Relaxed structures: amorphous W50Ir40Ta10

A learned potential made each cell by melting and quenching, and DFT then relaxed it at 0 K.

A cell of the glass, with its volume free (40 Ir, 10 Ta and 50 W atoms), relaxed in r2SCAN:
100
Lattice="11.6833 0 0 0 11.6833 0 0 0 11.6833" pbc="T T T"
Ir 3.219 10.822 0.358
Ir 0.594 4.654 0.548
W 5.686 6.155 0.465
Ta 5.016 1.117 0.603
W 2.627 2.999 0.747
Ir 1.019 0.65 0.8
Ir 6.766 8.734 0.909
W 7.92 4.571 0.958
Ta 1.088 7.238 0.953
Ir 3.178 5.529 1.15
W 4.149 8.252 1.168
Ir 0.255 9.807 1.182
Ta 9.506 8.748 1.259
Ta 7.782 11.314 1.274
Ir 10.23 6.312 1.578
W 5.133 3.584 1.742
W 10.185 3.576 1.781
Ir 7.525 2.108 1.975
W 10.227 1.006 2.297
Ir 5.253 10.656 2.3
W 7.426 6.721 2.358
W 3.106 1.076 2.535
Ir 0.753 2.629 2.569
W 2.548 9.667 2.613
W 4.916 5.834 3.22
Ta 0.481 5.237 3.284
W 0.176 8.33 3.342
Ir 2.473 6.944 3.407
W 9.906 10.298 3.396
W 0.732 11.442 3.426
W 7.34 9.202 3.469
W 3.136 3.896 3.561
Ir 9.163 5.047 3.637
W 5.49 1.566 3.724
Ir 6.789 3.995 3.728
Ir 8.034 0.303 3.987
W 9.471 7.653 4.033
Ir 4.678 8.549 4.053
W 9.339 2.572 4.384
W 3.484 11.26 4.571
Ir 6.943 6.403 4.929
Ir 5.944 10.792 5.041
W 0.615 2.422 5.058
Ir 2.095 8.93 5.197
W 10.426 0.312 5.375
Ir 3.165 2.036 5.375
Ir 11.017 4.593 5.532
Ir 7.064 2.218 5.746
W 3.775 6.576 5.74
W 11.164 9.388 5.748
Ta 5.033 4.071 5.781
W 0.59 6.843 5.93
Ir 1.329 11.537 6.046
W 6.503 8.472 6.156
Ir 8.582 10.052 6.168
W 8.329 4.406 6.269
Ir 9.52 6.843 6.351
W 2.063 4.495 6.452
W 4.014 9.668 6.664
W 5.125 0.896 6.825
Ir 10.229 2.498 6.967
W 8.3 0.679 7.308
W 6.626 6.06 7.528
Ta 0.929 1.915 7.911
W 1.097 9.521 7.898
Ir 3.521 2.691 7.99
W 2.108 7.023 7.999
W 11.337 4.78 8.081
Ir 4.7 7.757 8.067
W 2.972 11.597 8.102
W 6.381 3.137 8.21
Ir 4.242 5.184 8.23
W 10.947 7.652 8.318
Ir 8.163 8.26 8.263
Ta 6.478 10.349 8.284
W 10.061 10.232 8.491
Ir 9.016 5.819 8.715
W 8.872 3.215 9.057
Ir 10.388 0.952 9.162
W 5.139 1.04 9.439
W 1.82 4.206 9.495
W 3.832 9.694 9.592
W 7.715 0.607 9.913
W 6.765 5.121 9.967
W 0.873 11.192 10.032
Ir 0.708 6.433 10.156
Ir 6.176 7.891 10.155
Ir 2.656 1.455 10.354
Ta 3.59 6.662 10.361
W 4.346 3.758 10.5
Ir 8.248 9.741 10.538
Ir 10.842 8.793 10.644
Ir 1.837 8.803 10.729
Ta 0.046 2.432 10.873
W 10.039 4.858 10.875
Ir 5.765 10.581 10.977
Ir 6.685 2.752 11.099
W 8.467 6.982 11.07
Ir 9.219 2.104 11.519
W 10.213 11.319 11.49

A cell of the glass, with its volume free (40 Ir, 10 Ta and 50 W atoms), relaxed in r2SCAN:
100
Lattice="11.6856 0 0 0 11.6856 0 0 0 11.6856" pbc="T T T"
W 7.206 0.162 0.042
Ir 4.805 1.036 0.079
W 10.278 10.963 0.138
W 9.233 2.356 0.4
Ta 7.738 7.177 0.463
Ta 2.849 5.058 0.712
W 3.348 8.282 0.861
Ta 2.049 11.639 0.935
Ir 5.443 5.611 0.982
W 6.604 2.904 1.141
Ir 1.066 2.863 1.348
W 7.995 9.709 1.385
Ir 0.519 9.192 1.606
W 4.701 10.624 1.632
Ir 8.886 4.718 1.652
W 11.512 5.063 1.673
W 10.205 7.364 1.879
Ir 11.203 0.747 1.972
W 3.525 2.197 1.982
Ir 5.892 8.183 2.315
Ta 8.513 0.708 2.427
Ir 1.536 6.818 2.455
W 10.135 10.213 2.874
Ir 10.541 3 3.039
W 5.823 1.257 3.065
W 7.103 5.835 3.143
W 4.127 6.569 3.147
W 5.308 3.973 3.244
W 2.667 9.145 3.166
Ir 2.697 4.35 3.272
Ir 6.702 10.513 3.473
W 8.403 8.26 3.613
W 3.392 0.022 3.702
W 1.323 1.731 3.718
Ta 8.116 3.133 3.761
Ir 0.776 10.84 3.904
Ir 9.77 5.701 4.003
Ta 11.527 7.964 4.198
W 0.493 4.524 4.326
W 10.453 0.959 4.744
W 4.745 9.216 4.705
W 3.568 2.45 5.112
W 2.415 6.986 5.146
Ir 6.352 7.321 5.095
W 7.817 0.577 5.254
Ir 6.155 2.616 5.397
W 9.941 9.92 5.409
W 4.726 5.268 5.538
W 5.127 0.154 5.713
W 7.542 4.811 5.753
W 2.472 9.732 5.819
W 10.171 3.645 5.91
Ir 0.863 2.453 6.118
Ta 9.138 7.3 6.082
W 7.11 9.76 6.102
Ir 11.467 6.05 6.182
Ir 2.33 4.607 6.279
W 0.513 11.396 6.717
Ir 0.118 8.671 6.823
Ir 2.911 0.699 6.984
Ir 4.191 7.753 7.067
Ir 9.44 0.018 7.206
Ir 8.26 2.504 7.305
W 6.712 6.787 7.564
W 5.237 2.676 7.722
Ir 4.584 10.279 7.661
Ir 9.266 5.26 7.819
W 1.871 6.708 7.792
Ir 8.954 9.133 7.872
Ir 6.769 0.16 7.96
Ir 0.151 4.355 8.137
Ir 4.434 5.212 8.149
W 11.136 1.696 8.169
Ta 2.451 2.896 8.342
Ir 2.195 9.34 8.406
Ir 6.907 4.417 8.605
Ta 11.065 7.213 8.881
W 6.395 9.018 8.863
W 11.097 10.415 9.076
W 4.465 0.775 9.209
W 1.577 0.196 9.442
W 9.59 3.302 9.633
Ir 8.509 7.213 9.628
W 8.988 0.64 9.664
Ir 2.456 5.184 9.83
Ta 3.673 7.622 9.94
W 6.854 2.098 10.02
Ir 5.967 6.482 10.1
Ir 8.323 9.868 10.395
W 4.812 3.881 10.526
Ir 3.603 10.363 10.588
W 0.329 4.025 10.671
W 1.19 9.389 10.82
W 11.55 1.421 10.936
Ir 2.626 2.382 10.946
W 7.624 4.636 11.055
W 10.147 5.684 11.209
Ir 10.352 8.422 11.21
Ir 1.037 6.861 11.43
Ir 5.845 9.041 11.458

A cell of the glass, with its volume free (40 Ir, 10 Ta and 50 W atoms), relaxed in r2SCAN:
100
Lattice="11.6772 0 0 0 11.6772 0 0 0 11.6772" pbc="T T T"
W 9.655 11.293 0.025
W 7.816 6.322 0.208
W 1.871 3.671 0.37
Ir 10.948 9.109 0.455
W 2.631 1.084 0.585
Ta 8.606 2.066 0.559
Ir 4.44 3.146 0.652
W 11.469 1.777 0.803
Ta 3.803 8.342 0.788
Ir 7.07 11.328 0.827
W 6.917 3.915 1.049
Ir 0.528 5.859 0.958
W 4.564 10.863 1.344
W 5.34 5.978 1.366
W 1.887 10.414 1.479
Ta 9.785 4.584 1.678
W 6.42 8.618 1.694
W 9.653 7.316 2.043
W 5.844 1.577 2.146
Ir 8.832 9.786 2.11
Ir 2.96 5.781 2.415
W 1.059 8.162 2.354
W 11.119 11.024 2.364
W 0.749 3.823 2.74
W 3.187 2.888 2.919
Ir 7.545 5.845 2.886
W 8.371 0.516 3.041
W 10.296 2.274 3.146
Ir 1.201 1.041 3.168
W 7.814 3.233 3.434
W 3.613 0.341 3.516
W 3.832 9.39 3.601
W 0.168 6.205 3.703
Ir 5.075 7.156 3.665
Ir 6.295 10.641 3.707
Ta 5.208 4.34 3.893
Ir 7.644 8.309 3.999
W 10.533 8.938 4.103
Ir 1.322 10.085 4.289
Ir 5.819 1.68 4.71
Ir 9.54 6.421 4.713
W 2.462 7.292 4.651
W 10.818 0.319 4.813
Ir 2.327 4.664 4.803
Ir 8.684 10.471 5.083
Ir 0.607 2.644 5.265
W 9.792 3.486 5.48
W 8.252 1.409 5.587
Ir 3.436 2.331 5.635
Ta 6.879 6.414 5.579
Ir 4.518 11.139 5.792
W 1.811 0.371 5.953
Ir 6.86 3.812 6.019
Ir 0.233 7.88 6.071
Ir 0.048 5.188 6.188
Ir 4.501 5.619 6.154
Ir 4.229 8.381 6.16
Ir 6.608 9.41 6.249
Ta 9.027 8.216 6.718
W 11.098 10.23 6.7
W 2.228 9.605 6.945
Ir 8.965 5.37 7.106
W 2.168 6.608 7.238
Ta 11.099 1.45 7.337
Ta 2.012 3.685 7.476
W 4.957 2.945 7.636
Ir 8.963 11.561 7.63
Ir 6.253 0.689 7.681
Ir 5.826 7.456 7.944
Ta 8.361 2.628 7.988
Ir 3.466 0.697 8.074
W 10.959 6.671 8.206
W 4.804 10.122 8.24
Ir 10.949 3.834 8.402
W 6.718 5.108 8.351
Ir 0.952 11.382 8.525
W 7.379 9.518 8.702
Ir 3.976 5.359 8.757
W 0.774 8.71 9.023
Ir 8.402 7.065 9.189
W 3.459 7.997 9.347
W 9.979 9.591 9.286
W 1.239 5.628 9.651
W 1.045 2.094 9.792
Ir 6.56 2.492 9.84
Ir 3.454 2.861 9.848
Ir 9.961 1.66 9.867
W 7.606 0.081 9.979
W 8.638 4.393 10.165
W 2.956 10.537 10.288
W 5.826 7.261 10.503
W 5.603 4.685 10.621
W 4.837 0.73 10.821
Ir 5.617 9.802 10.8
Ta 10.472 6.854 10.932
W 11.106 3.901 11
Ir 0.53 11.383 11.077
Ir 1.553 8.024 11.326
W 3.197 5.892 11.403
W 8.243 8.906 11.355

A cell of the glass, with its volume free (40 Ir, 10 Ta and 50 W atoms), relaxed in r2SCAN:
100
Lattice="11.688 0 0 0 11.688 0 0 0 11.688" pbc="T T T"
Ir 10.661 4.942 0.012
W 2.803 0.532 0.083
W 0.601 7.26 0.103
W 5.292 7.866 0.178
W 7.267 0.345 0.411
W 2.504 9.093 0.386
Ir 1.432 4.47 0.637
W 3.133 6.333 0.724
W 9.475 7.168 0.663
W 4.269 3.358 0.922
Ir 9.031 9.742 1.419
W 9.984 0.653 1.538
W 8.482 4.811 1.527
W 11.585 9.291 1.729
W 5.767 5.317 1.808
W 6.071 9.95 1.758
Ir 4.899 0.947 1.958
W 7.259 2.5 2.058
Ir 11.013 3.208 2.143
Ir 7.295 7.547 2.118
Ir 1.064 0.084 2.203
Ta 2.048 2.548 2.302
W 3.475 10.43 2.383
Ta 11.557 5.891 2.494
W 4.469 7.946 2.684
Ir 1.838 7.866 2.869
W 7.768 11.61 2.987
W 3.189 5.173 3.079
W 4.864 3.067 3.567
Ir 9.302 6.25 3.677
Ir 10.455 10.88 3.737
W 9.034 8.752 3.819
Ir 9.375 1.884 3.87
Ir 7.498 4.263 3.924
Ir 3.03 0.838 4.109
W 6.024 6.353 4.238
Ir 0.355 1.721 4.281
Ir 6.536 9.054 4.353
W 1.401 10.35 4.398
Ir 11.473 8.336 4.546
Ta 5.47 11.514 4.479
Ir 1.128 5.949 4.747
Ta 10.636 4.012 4.777
W 3.795 9.135 4.827
Ir 6.953 1.903 4.891
Ta 2.203 3.473 5.086
W 3.653 6.579 5.346
W 8.355 11.162 5.486
Ir 4.299 2.08 6.115
Ir 7.972 5.803 6.12
W 10.993 11.626 6.204
Ta 5.443 4.428 6.303
W 10.435 6.634 6.27
Ir 8.427 8.607 6.399
W 1.806 0.823 6.482
W 9.161 1.901 6.623
W 6.018 7.414 6.711
W 3.857 11.067 6.7
Ir 0.069 2.551 6.956
Ta 1.415 7.52 7.022
W 6.184 10.002 7.014
Ir 1.293 10.024 7.114
W 0.84 5.012 7.18
Ta 6.413 1.004 7.251
Ir 7.504 3.531 7.55
Ir 9.952 4.433 7.497
Ir 3.768 8.614 7.482
W 10.624 8.851 7.72
W 2.684 3.302 7.879
Ir 3.798 5.747 7.959
W 8.829 11.084 8.009
Ir 6.53 5.767 8.679
W 4.071 0.837 8.82
Ir 5.144 3.332 8.872
W 10.296 1.649 9.004
Ta 8.38 7.548 8.962
Ir 11.379 10.98 9
Ir 1.419 1.373 9.187
W 10.929 6.452 9.203
Ir 5.854 8.457 9.181
W 2.478 10.589 9.393
Ir 6.709 11.066 9.434
Ir 0.924 8.526 9.516
W 7.662 1.876 9.585
W 0.118 3.738 9.562
W 8.809 4.697 9.773
W 1.807 5.672 9.754
W 3.418 7.822 9.895
W 2.902 3.113 10.515
W 4.741 5.42 10.524
Ir 10.257 8.878 10.627
W 9.424 11.404 10.753
Ir 5.259 1.482 10.959
Ir 4.669 10.429 11.033
W 7.444 9.231 11.157
Ir 7.241 6.269 11.309
Ir 6.739 3.64 11.357
Ir 0.479 10.858 11.459
Ta 0.246 1.839 11.611
W 9.271 2.646 11.565

A cell of the glass, with its volume free (40 Ir, 10 Ta and 50 W atoms), relaxed in r2SCAN:
100
Lattice="11.6861 0 0 0 11.6861 0 0 0 11.6861" pbc="T T T"
W 5.378 10.517 0.189
Ir 2.539 11.432 0.233
Ir 0.701 7.56 0.522
Ir 11.585 0.419 0.59
W 6.109 2.738 0.856
Ir 7.636 8.954 0.882
Ta 5.269 7.774 0.972
W 9.036 11.043 1.241
W 2.985 6.211 1.425
W 7.711 6.187 1.354
Ir 10.09 4.691 1.649
W 9.364 2.046 1.719
W 3.035 3.113 1.739
Ta 10.116 7.683 1.679
W 0.674 9.895 1.744
Ir 5.286 5.065 1.777
Ir 0.355 2.823 1.857
W 4.51 0.677 2.057
Ir 7.199 0.721 2.376
W 3.296 9.871 2.374
W 0.831 5.356 2.471
Ir 1.862 0.714 2.596
W 7.75 3.781 2.825
W 5.93 9.885 2.872
Ir 1.757 7.823 3.168
Ir 10.266 9.838 3.219
Ir 11.019 0.78 3.38
Ir 5.224 2.823 3.391
Ir 8.102 8.126 3.356
Ir 4.436 7.575 3.52
W 6.661 6.017 3.868
Ta 3.58 4.968 3.956
W 9.424 5.881 3.963
W 10.594 3.446 4.103
W 1.566 2.82 4.317
Ir 7.939 10.551 4.378
W 11.306 7.885 4.508
W 1.135 10.318 4.529
Ir 5.788 0.398 4.599
W 3.139 0.491 4.7
Ta 8.459 1.472 4.714
Ir 1.038 5.566 4.919
Ir 4.115 9.802 5.014
W 6.355 8.335 5.3
Ir 6.862 3.772 5.351
W 10.28 10.756 5.663
W 4.484 2.556 5.792
Ta 2.593 7.696 5.779
W 11.25 1.468 5.907
W 9.038 8.488 5.95
Ir 4.918 6.186 5.956
W 10.439 5.989 6.343
Ir 2.913 4.308 6.525
W 7.687 6.126 6.457
Ta 9.185 3.576 6.683
Ir 2.077 1.557 6.834
W 0.411 3.791 6.764
W 7.233 10.685 6.795
Ir 0.061 8.703 7.012
W 2.332 10.457 6.991
Ir 4.605 0.063 7.067
Ta 6.704 1.813 7.278
W 4.907 9.074 7.421
Ir 1.151 6.249 7.528
W 9.201 0.781 7.564
W 5.828 4.43 7.688
W 0.072 11.381 7.861
Ir 7.2 8.342 8.165
Ir 9.479 9.911 8.235
Ta 3.799 6.137 8.294
W 9.644 7.273 8.491
W 3.811 2.692 8.59
Ir 2.447 8.428 8.635
W 11.53 2.142 8.776
W 10.758 4.684 9.036
Ir 7.969 5.254 8.959
Ir 2.292 0.646 9.224
Ir 8.811 2.659 9.19
Ir 1.824 4.275 9.169
Ir 6.104 0.159 9.313
W 3.906 10.527 9.535
W 0.325 7.353 9.679
Ir 6.149 2.925 9.794
Ir 5.025 7.908 9.839
W 7.818 10.27 10.235
W 10.054 0.196 10.265
Ta 0.649 10.206 10.381
Ir 2.693 6.413 10.624
W 7.67 7.365 10.59
Ta 5.744 5.482 10.668
Ir 10.097 8.899 10.855
W 4.456 1.25 11.064
W 1.517 2.181 11.056
Ir 3.713 3.914 11.119
W 10.063 6.049 11.097
W 7.733 1.125 11.212
Ir 10.561 2.883 11.202
W 8.121 4.125 11.503
W 0.785 4.767 11.544
W 3.041 8.843 11.484

A cell of the glass, with its volume free (40 Ir, 10 Ta and 50 W atoms), relaxed in r2SCAN:
100
Lattice="11.681 0 0 0 11.681 0 0 0 11.681" pbc="T T T"
W 1.271 2.603 0.007
W 8.673 8.332 0.251
W 6.94 10.795 0.435
W 11.071 0.599 0.54
Ir 9.539 5.612 0.556
Ir 3.133 1.114 0.87
W 5.046 5.005 0.949
W 5.346 8.249 1.058
Ir 1.787 10.615 1.076
W 8.479 1.242 1.195
W 7.55 3.962 1.24
W 5.593 1.9 1.349
W 10.317 3.157 1.633
Ir 2.967 6.509 1.58
Ta 0.587 5.197 1.668
Ir 9.382 10.391 1.664
Ir 2.925 3.733 1.883
Ir 0.795 8.085 1.85
Ir 5.005 10.887 2.054
W 10.062 7.615 2.294
W 0.928 1.966 2.512
Ir 7.34 6.491 2.459
Ir 3.259 8.939 2.542
W 7.147 9.005 2.923
W 0.216 10.604 3.025
Ir 9.53 5.095 3.226
W 2.895 0.179 3.32
Ir 10.17 0.872 3.268
Ir 5.365 3.936 3.251
W 4.874 6.821 3.335
W 7.455 11.542 3.319
Ta 7.703 2.465 3.722
Ir 5.28 1.009 4.003
Ir 1.338 4.37 4.042
Ta 2.05 6.884 4.098
W 9.63 9.908 4.174
W 3.292 2.715 4.328
Ir 11.601 8.327 4.464
W 5.031 9.851 4.493
Ta 10.447 3.08 4.698
W 7.295 5.006 4.695
Ir 8.962 7.307 4.685
Ir 0.866 0.898 4.921
Ir 2.158 9.955 4.857
W 6.333 7.329 5.434
W 11.158 5.833 5.511
W 9.01 0.306 5.631
Ta 4.212 5.218 5.577
Ir 5.73 2.934 5.734
W 7.588 9.674 5.664
Ir 3.764 7.995 5.859
Ta 3.858 0.395 6.138
W 11.593 10.51 6.201
Ir 8.394 2.914 6.343
W 0.891 3.169 6.312
Ir 6.591 0.471 6.608
Ir 1.162 7.947 6.691
Ir 1.968 5.427 6.795
W 10.027 8.499 6.842
Ir 10.794 1.445 6.978
Ir 3.352 2.81 7.046
Ir 9 5.589 6.96
W 6.459 5.023 7.234
W 5.42 9.812 7.179
W 2.605 10.051 7.441
Ir 1.521 0.792 7.666
W 7.567 7.681 7.723
W 10.688 3.946 8.028
W 5.006 7.139 8.026
Ir 8.16 10.339 8.071
Ta 5.803 2.329 8.277
W 11.283 6.49 8.398
W 8.696 1.226 8.472
Ir 4.01 4.776 8.747
W 10.768 11.011 8.675
Ir 8.095 3.743 8.83
Ta 1.706 3.403 8.999
W 2.213 6.697 9.113
Ta 0.742 8.999 9.095
Ir 3.672 0.998 9.192
Ir 3.853 9.241 9.411
W 6.126 11.493 9.376
Ir 9.625 8.629 9.5
Ir 11.416 1.69 9.652
W 8.921 6.077 9.735
W 6.124 4.595 10.114
Ta 6.615 8.816 10.067
W 1.585 11.415 10.239
W 11.423 4.636 10.64
Ir 4.512 6.876 10.611
W 8.906 11.19 10.597
Ir 6.941 1.988 10.781
W 9.497 2.808 10.834
W 4.156 2.905 10.876
Ir 2.463 5.016 11.119
W 11.508 7.225 11.118
W 4.268 10.838 11.238
Ir 7.019 6.422 11.537
W 2.454 8.439 11.487
W 11.259 9.74 11.559
